Relaxed surfaces of Ag2Al5Ti (Pmma)

Miller indices refer to the conventional cell with roughly a = 4.0 Å, b = 4.0 Å, c = 16.3 Å. A slab's termination, or an adsorbate's site, needn't be the most stable one. Unless it was free, the lattice is the bulk crystal's, which may come from another functional.

A (001) slab (4 Ag, 10 Al and 2 Ti atoms), relaxed in RPBE:
16
Lattice="4.0051 0 0 0 4.0195 0 0 0 29.1505" pbc="T T F"
Ag 0 1.005 7.437
Ag 2.003 3.015 7.501
Al 2.003 1.005 9.45
Al 0 3.015 9.444
Al 2.003 3.015 11.435
Ti 0 1.005 11.507
Al 0 3.015 13.489
Al 2.003 1.005 13.563
Al 2.003 3.015 15.588
Al 0 1.005 15.661
Ti 0 3.015 17.644
Al 2.003 1.005 17.715
Al 0 1.005 19.706
Al 2.003 3.015 19.701
Ag 2.003 1.005 21.65
Ag 0 3.015 21.713

A (001) slab with F added as an adsorbate (16 Ag, 40 Al, 1 F and 8 Ti atoms), relaxed in RPBE with the first 32 atoms held:
65
Lattice="0 8.0389 0 -8.0103 -4.0195 0 0 0 29.1505" pbc="T T F"
Ag -4.005 1.005 6.187
Ag 0 1.005 6.187
Ag -4.005 5.024 6.187
Ag 0 5.024 6.187
Ag -6.008 -1.005 6.251
Ag -2.003 -1.005 6.251
Ag -6.008 3.015 6.251
Ag -2.003 3.015 6.251
Al -6.008 -3.015 8.2
Al -4.005 -1.005 8.194
Al -6.008 1.005 8.2
Al -2.003 1.005 8.2
Al -4.005 3.015 8.194
Al 0 3.015 8.194
Al -2.003 5.024 8.2
Al 0 7.034 8.194
Al -6.008 -1.005 10.185
Al -2.003 -1.005 10.185
Al -6.008 3.015 10.185
Al -2.003 3.015 10.185
Ti -4.005 1.005 10.257
Ti 0 1.005 10.257
Ti -4.005 5.024 10.257
Ti 0 5.024 10.257
Al -4.005 -1.005 12.239
Al -4.005 3.015 12.239
Al 0 3.015 12.239
Al 0 7.034 12.239
Al -6.008 -3.015 12.313
Al -6.008 1.005 12.313
Al -2.003 1.005 12.313
Al -2.003 5.024 12.313
Al -6.003 -1.005 14.341
Al -2.007 -1.005 14.341
Al -6.003 3.015 14.341
Al -2.007 3.015 14.341
Al -4.002 1.005 14.425
Al 0 1.005 14.407
Al -4.008 5.024 14.425
Al 0 5.024 14.42
Ti -4.005 -1.005 16.42
Ti -4.005 3.015 16.42
Ti 0 3.018 16.378
Ti 0 7.03 16.378
Al -6.011 -3.015 16.469
Al -6.013 1.005 16.494
Al -2 1.005 16.469
Al -1.997 5.024 16.494
Al 0 1.005 18.44
Al -6.035 -1.012 18.471
Al -3.995 1.005 18.475
Al -6.035 3.021 18.471
Al -1.976 3.008 18.471
Al -4.015 5.024 18.475
Al 0 5.024 18.493
Al -1.976 7.041 18.471
Ag -5.978 1.005 20.406
Ag -2.006 1.005 20.419
Ag -6.004 5.024 20.419
Ag -2.033 5.024 20.406
Ag -4.005 -1.005 20.454
Ag -4.005 3.015 20.454
Ag 0 3.074 20.53
Ag 0 6.974 20.53
F 0 1.005 21.977

A (001) slab with F added as an adsorbate (16 Ag, 40 Al, 1 F and 8 Ti atoms), relaxed in RPBE with the first 32 atoms held:
65
Lattice="0 8.0389 0 -8.0103 -4.0195 0 0 0 29.1505" pbc="T T F"
Ag -4.005 1.005 6.187
Ag 0 1.005 6.187
Ag -4.005 5.024 6.187
Ag 0 5.024 6.187
Ag -6.008 -1.005 6.251
Ag -2.003 -1.005 6.251
Ag -6.008 3.015 6.251
Ag -2.003 3.015 6.251
Al -6.008 -3.015 8.2
Al -4.005 -1.005 8.194
Al -6.008 1.005 8.2
Al -2.003 1.005 8.2
Al -4.005 3.015 8.194
Al 0 3.015 8.194
Al -2.003 5.024 8.2
Al 0 7.034 8.194
Al -6.008 -1.005 10.185
Al -2.003 -1.005 10.185
Al -6.008 3.015 10.185
Al -2.003 3.015 10.185
Ti -4.005 1.005 10.257
Ti 0 1.005 10.257
Ti -4.005 5.024 10.257
Ti 0 5.024 10.257
Al -4.005 -1.005 12.239
Al -4.005 3.015 12.239
Al 0 3.015 12.239
Al 0 7.034 12.239
Al -6.008 -3.015 12.313
Al -6.008 1.005 12.313
Al -2.003 1.005 12.313
Al -2.003 5.024 12.313
Al -6.013 -1.006 14.342
Al -6.009 3.013 14.34
Al -2.002 3.013 14.345
Al -2.002 7.032 14.34
Al -4.006 1.005 14.412
Al -0.004 1.006 14.421
Al -4.009 5.019 14.421
Al 0 5.019 14.424
Ti -4.012 -1.005 16.38
Ti -8.003 3.014 16.397
Ti -4.007 3.017 16.398
Ti -0.006 3.009 16.423
Al -6.007 -3.009 16.493
Al -6.003 0.998 16.481
Al -2.007 1 16.467
Al -2.009 5.027 16.489
Al -6.001 3.014 18.448
Al -5.979 -1.005 18.487
Al -2.022 -0.997 18.464
Al -4 0.989 18.47
Al -0.021 0.997 18.484
Al -2.013 2.988 18.474
Al -0.002 5.022 18.458
Al -4.006 5.06 18.489
Ag -6.001 1.017 20.389
Ag -1.984 1.027 20.447
Ag -4.012 3.034 20.432
Ag -6.05 4.99 20.408
Ag -1.99 4.999 20.384
Ag -0.007 7.008 20.431
Ag -7.986 -0.989 20.476
Ag -4.064 -1.085 20.592
F -2.985 0.077 22.236

A (001) slab with F added as an adsorbate (16 Ag, 40 Al, 1 F and 8 Ti atoms), relaxed in RPBE with the first 32 atoms held:
65
Lattice="0 8.0389 0 -8.0103 -4.0195 0 0 0 29.1505" pbc="T T F"
Ag -4.005 1.005 6.187
Ag 0 1.005 6.187
Ag -4.005 5.024 6.187
Ag 0 5.024 6.187
Ag -6.008 -1.005 6.251
Ag -2.003 -1.005 6.251
Ag -6.008 3.015 6.251
Ag -2.003 3.015 6.251
Al -6.008 -3.015 8.2
Al -4.005 -1.005 8.194
Al -6.008 1.005 8.2
Al -2.003 1.005 8.2
Al -4.005 3.015 8.194
Al 0 3.015 8.194
Al -2.003 5.024 8.2
Al 0 7.034 8.194
Al -6.008 -1.005 10.185
Al -2.003 -1.005 10.185
Al -6.008 3.015 10.185
Al -2.003 3.015 10.185
Ti -4.005 1.005 10.257
Ti 0 1.005 10.257
Ti -4.005 5.024 10.257
Ti 0 5.024 10.257
Al -4.005 -1.005 12.239
Al -4.005 3.015 12.239
Al 0 3.015 12.239
Al 0 7.034 12.239
Al -6.008 -3.015 12.313
Al -6.008 1.005 12.313
Al -2.003 1.005 12.313
Al -2.003 5.024 12.313
Al -6.008 -1.004 14.348
Al -2.003 -1.005 14.345
Al -6.008 3.014 14.348
Al -2.003 3.015 14.345
Al -8.008 -3.015 14.423
Al -4.003 1.005 14.428
Al -4.007 5.024 14.423
Al -0.002 5.024 14.428
Ti -4.001 -1.007 16.408
Ti -4.001 3.017 16.408
Ti -0.004 3.012 16.408
Ti -0.004 7.036 16.408
Al -6.008 -3.015 16.473
Al -6.008 1.005 16.504
Al -2.001 1.005 16.498
Al -2.004 5.024 16.498
Al -7.998 -3.015 18.498
Al -6.008 -1.028 18.488
Al -2.003 -1.005 18.479
Al -8.007 1.005 18.483
Al -4.008 1.005 18.483
Al -6.008 3.037 18.488
Al -2.003 3.015 18.479
Al -4.018 5.024 18.498
Ag -6.008 1.005 20.394
Ag -2.001 1.005 20.412
Ag -2.004 5.024 20.412
Ag -6.008 -3.015 20.457
Ag -3.998 -0.993 20.513
Ag -3.998 3.003 20.513
Ag -0.008 3.026 20.513
Ag -0.008 7.023 20.513
F -6.008 -3.015 22.56
